Relaxed crystal structures

TiSn3O8 (Immm), relaxed in r2SCAN:
{"group": "Immm", "cell": {"a": 6.291, "b": 6.669, "c": 6.681}, "sites": [["Ti", "2a", 0, 0, 0], ["Sn", "2b", 0, 0.5, 0.5], ["Sn", "4f", 0.2492, 0.5, 0], ["O", "4g", 0, 0.2997, 0], ["O", "4h", 0, 0.1964, 0.5], ["O", "8m", 0.2392, 0, 0.1906]]}

AlTi2O5 (Cmcm), relaxed in HSEsol:
{"group": "Cmcm", "cell": {"a": 3.676, "b": 9.717, "c": 9.546}, "sites": [["Al", "4c", 0, 0.1926, 0.25], ["Ti", "8f", 0, 0.1308, 0.5687], ["O", "4c", 0, 0.7441, 0.25], ["O", "8f", 0, 0.0554, 0.1185], ["O", "8f", 0, 0.3139, 0.0826]]}
